Relaxed crystal structures

Na2HgGeS4 (I-4), relaxed in r2SCAN:
{"group": "I-4", "cell": {"a": 6.371, "c": 9.9}, "sites": [["Na", "2a", 0, 0, 0], ["Na", "2c", 0, 0.5, 0.25], ["Hg", "2d", 0, 0.5, 0.75], ["Ge", "2b", 0, 0, 0.5], ["S", "8g", 0.2998, 0.2809, 0.1177]]}

K2HgGeS4 (I-42m), relaxed in r2SCAN:
{"group": "I-42m", "cell": {"a": 7.726, "c": 6.682}, "sites": [["Hg", "2a", 0, 0, 0], ["Ge", "2b", 0, 0, 0.5], ["K", "4c", 0, 0.5, 0], ["S", "8i", 0.16, 0.16, 0.2904]]}
